Relaxed crystal structures

NiBr2 (R-3m), relaxed in r2SCAN+rVV10:
{"group": "R-3m", "cell": {"a": 3.641, "c": 18.251}, "sites": [["Ni", "3a", 0, 0, 0], ["Br", "6c", 0, 0, 0.2556]]}

NiBr4 (P-3m1), relaxed in r2SCAN+rVV10:
{"group": "P-3m1", "cell": {"a": 3.729, "c": 11.041}, "sites": [["Ni", "1a", 0, 0, 0], ["Br", "2d", "1/3", "2/3", 0.126], ["Br", "2c", 0, 0, 0.3963]]}

NiBrCl2 (P2/m), relaxed in r2SCAN+rVV10:
{"group": "P2/m", "cell": {"a": 5.897, "b": 3.545, "c": 9.443, "beta": 102.98}, "sites": [["Ni", "1a", 0, 0, 0], ["Ni", "1e", 0.5, 0.5, 0], ["Cl", "2m", 0.3853, 0, 0.1425], ["Cl", "2n", 0.8866, 0.5, 0.1421], ["Br", "2m", 0.1996, 0, 0.5293]]}

NiI2Br2 (C2/m), relaxed in r2SCAN+rVV10:
{"group": "C2/m", "cell": {"a": 11.241, "b": 3.865, "c": 6.605, "beta": 96.19}, "sites": [["Ni", "2a", 0, 0, 0], ["Br", "4i", 0.6358, 0, 0.1241], ["I", "4i", 0.8956, 0, 0.3695]]}

NiBrCl2 (P-1), relaxed in r2SCAN+rVV10:
{"group": "P-1", "cell": {"a": 5.884, "b": 3.535, "c": 9.409, "alpha": 89.96, "beta": 102.05, "gamma": 90.16}, "sites": [["Ni", "1a", 0, 0, 0], ["Ni", "1e", 0.5, 0.5, 0], ["Cl", "2i", 0.3826, -0.0003, 0.143], ["Cl", "2i", 0.8823, 0.4994, 0.1425], ["Br", "2i", 0.186, 0.0981, 0.5002]]}

NiBr2Cl2 (P-3m1), relaxed in r2SCAN+rVV10:
{"group": "P-3m1", "cell": {"a": 3.599, "c": 10.711}, "sites": [["Ni", "1a", 0, 0, 0], ["Cl", "2d", "1/3", "2/3", 0.1186], ["Br", "2c", 0, 0, 0.3935]]}

AgNiBr3 (R-3), relaxed in r2SCAN+rVV10:
{"group": "R-3", "cell": {"a": 6.609, "c": 18.775}, "sites": [["Ag", "6c", 0, 0, 0.3568], ["Ni", "6c", 0, 0, 0.165], ["Br", "18f", 0.3297, 0.032, 0.2435]]}

NiI2 (R-3m), relaxed in r2SCAN+rVV10:
{"group": "R-3m", "cell": {"a": 3.928, "c": 19.697}, "sites": [["Ni", "3a", 0, 0, 0], ["I", "6c", 0, 0, 0.2557]]}
